Cubic Cs2VPbCl6 from first principles

Cs2VPbCl6 was modelled from Cs2VPbBr6 (Fm-3m; itself a randomly generated crystal) by replacing Br by Cl.

We optimised the atoms and lattice with plane-wave PBEsol in VASP, keeping the symmetry. We then ran the hybrid HSE06 (VASP) and LAK (VASP) on the result. For comparison we relaxed it with the machine-learned potential PET-OMat-S.

Computing times, on virtual CPUs of a shared server
Method | k-points | One run
PBEsol (VASP) | 4×4×4 | 2.2 min on 2 CPUs
LAK (VASP) | 4×4×4 | 9.4 min on 2 CPUs
HSE06 (VASP) | 2×2×2 | 4.7 min on 4 CPUs
PET-OMat-S | n/a | under 1 s on 1 CPU
One run is the wall time to compute the 10-atom cell from scratch, at fixed geometry with those k-points, plus any analysis of its bands, orbitals and charges, which differs between methods.

Spin-orbit coupling is left out of the properties listed below, though the crystal holds Pb. Bulk Cs2VPbCl6 was computed with parallel spins. At its relaxed geometry under PBEsol, one antiparallel start ends within 15 meV per magnetic atom, so the true order is left open.

The crystal is cubic (Fm-3m). Its primitive cell in fractional coordinates:
a, b, c = 7.435, 7.435, 7.435 Å; α, β, γ = 60°, 60°, 60°
V 0 0 0
Cl 0.7677 0.2323 0.2323
Cl 0.7677 0.2323 0.7677
Cl 0.2323 0.7677 0.2323
Cl 0.7677 0.7677 0.2323
Cl 0.2323 0.2323 0.7677
Cl 0.2323 0.7677 0.7677
Cs 0.75 0.75 0.75
Cs 0.25 0.25 0.25
Pb 0.5 0.5 0.5

V has 6 Cl at 2.44 Å; Pb has 6 Cl at 2.82 Å.

Property | PBEsol | HSE06 | PET-OMat-S | LAK
Band gap (eV) | 0.70 | 3.23 | n/a | 2.10
Formation energy (eV/atom) | −1.545 | n/a | −1.686 | n/a
Spin moment per atom (μB) | 0.30 | 0.30 | n/a | 0.30
Volume per atom (Å³) | 29.06 | n/a | 31.23 | n/a
Bulk modulus (GPa) | 33 | n/a | 26 | n/a
Shear modulus (GPa) | 15 | n/a | 12 | n/a

In PBEsol the valence edge is mainly V d; the conduction edge is mainly V d and Pb p.

At 0 K, PBEsol finds a vibration that is very soft or unstable.